Relaxed point defects in Ag2SnBeS4 (I-4)

Each is one defect in a periodic cell, named by the atoms that it adds and removes. Nearby atoms may have rearranged, and its site needn't be the most stable one. Unless it was free, the lattice is the bulk crystal's, which may come from another functional.

One S vacancy (Ag12Be6S23Sn6, charge +2), relaxed in r2SCAN:
47
Lattice="-8.6015 2.8672 -5.161 -2.8672 8.6015 5.161 2.8672 8.6015 -5.161" pbc="T T T"
Ag -5.84 8.4 -7.631
Be -2.592 11.012 -7.369
Ag -6.116 14.591 -7.333
S -4.242 10.152 -6.596
S -7.247 12.569 -6.586
S -7.501 6.917 -6.424
Sn -5.317 6.393 -5.683
Ag -8.534 14.335 -5.243
Ag -2.846 8.556 -5.108
Sn -5.676 11.473 -5.121
S -1.135 9.867 -3.765
S -4.427 13.018 -3.776
S -6.905 15.612 -3.756
S 1.221 7.176 -3.683
S -6.908 9.935 -3.731
S -4.521 7.248 -3.625
Be -5.639 14.296 -2.652
Be 0.007 8.538 -2.596
Be -5.765 8.633 -2.567
Ag -2.819 11.393 -2.56
Ag -8.614 11.486 -2.621
Ag -2.862 5.613 -2.531
Ag -2.841 17.237 -2.521
S -1.379 7.415 -1.47
S -7.019 13.171 -1.491
S -1.287 1.742 -1.41
S -4.49 3.986 -1.368
S -7.072 7.403 -1.424
S -10.15 9.847 -1.406
S -4.467 9.826 -1.397
S -1.283 13.137 -1.448
S -4.411 15.527 -1.419
Ag -0.461 16.936 -0.337
Ag -5.696 5.809 -0.007
Sn -8.614 8.618 0.004
Sn -2.878 8.637 -0.012
Ag -5.738 11.538 -0.023
Sn -2.859 14.287 -0.025
Sn -2.832 2.894 0.052
Ag -0.055 5.947 0.061
S -1.675 4.527 1.383
S -4.071 7.085 1.409
S -7.377 10.186 1.379
S -1.628 10.194 1.365
S -4.07 12.752 1.395
Be -2.862 11.439 2.486
Be -2.882 5.784 2.567

One S vacancy (Ag12Be6S23Sn6), relaxed in r2SCAN:
47
Lattice="-8.6015 2.8672 -5.161 -2.8672 8.6015 5.161 2.8672 8.6015 -5.161" pbc="T T T"
Ag -5.749 8.475 -7.689
Ag -5.938 14.502 -7.499
Be -2.599 11.103 -7.422
S -7.251 6.86 -6.557
S -4.218 10.247 -6.629
S -7.233 12.618 -6.615
Ag -8.478 8.592 -5.273
Ag -8.567 14.307 -5.199
Ag -2.955 8.532 -5.107
Sn -5.692 11.475 -5.115
Sn -5.726 17.2 -5.149
Sn -6.079 5.375 -4.873
S -4.681 7.248 -3.825
S -6.931 9.93 -3.75
S -1.184 9.889 -3.782
S -6.912 15.632 -3.764
S 1.23 7.262 -3.718
S -4.517 13.06 -3.73
Ag -2.932 5.834 -2.748
Be -5.698 8.584 -2.645
Be -0.001 8.576 -2.608
Ag -2.851 11.46 -2.552
Ag -8.521 11.587 -2.522
Be -5.764 14.332 -2.52
S -1.284 1.757 -1.403
S -4.434 4.033 -1.422
S -7.037 7.41 -1.429
S -1.296 7.403 -1.435
S -10.101 9.85 -1.428
S -4.446 9.8 -1.419
S -1.271 13.171 -1.423
S -4.395 15.568 -1.423
S -7.095 13.261 -1.347
Ag -0.252 17.067 -0.256
Ag -5.713 11.599 -0.14
Sn -2.843 2.902 0.044
Ag -5.718 5.747 0
Sn -2.844 8.636 -0.038
Sn -2.863 14.339 -0.005
S -1.648 4.524 1.36
S -4.045 7.068 1.381
S -7.362 10.215 1.359
S -1.67 10.185 1.396
S -4.072 12.8 1.404
Be -2.852 5.788 2.564
Ag -5.671 8.641 2.607
Be -2.818 11.555 2.572

One S vacancy (Ag12Be6S23Sn6, charge +1, atomic moments summing to 0.7 μB), loosely relaxed in r2SCAN:
47
Lattice="-8.6015 2.8672 -5.161 -2.8672 8.6015 5.161 2.8672 8.6015 -5.161" pbc="T T T"
Ag -5.93 8.487 -7.767
Be -2.59 11.015 -7.359
Ag -6.104 14.616 -7.328
S -4.23 10.145 -6.594
S -7.233 12.577 -6.597
S -7.463 6.85 -6.407
Sn -5.094 6.612 -5.836
Ag -8.578 8.718 -5.15
Ag -8.546 14.316 -5.228
Sn -5.668 11.455 -5.13
Sn 0.027 11.478 -5.1
Sn -5.76 17.206 -5.143
Ag -2.917 8.498 -4.995
S -4.409 13.025 -3.823
S -6.906 15.595 -3.77
S 1.16 7.244 -3.737
S -6.892 9.918 -3.732
S -1.174 9.875 -3.747
S -4.592 7.153 -3.494
Be -5.659 14.22 -2.654
Be -5.717 8.63 -2.56
Be -0.022 8.562 -2.575
Ag -8.611 11.492 -2.613
Ag -2.827 5.625 -2.543
Ag -2.85 11.414 -2.548
Ag -2.876 17.201 -2.531
S -7.005 13.115 -1.504
S -1.334 1.733 -1.436
S -4.471 3.977 -1.367
S -7.064 7.429 -1.411
S -1.339 7.417 -1.413
S -10.147 9.838 -1.414
S -4.472 9.848 -1.361
S -1.291 13.143 -1.431
S -4.442 15.507 -1.424
Ag -0.451 16.945 -0.382
Ag -5.67 5.82 -0.041
Sn -2.872 8.651 -0.008
Ag -5.755 11.569 -0.004
Sn -2.893 14.289 -0.023
S -1.687 4.526 1.379
S -4.067 7.085 1.408
S -7.389 10.186 1.382
S -1.643 10.196 1.387
S -4.063 12.748 1.408
Be -2.836 11.478 2.547
Be -2.888 5.78 2.571
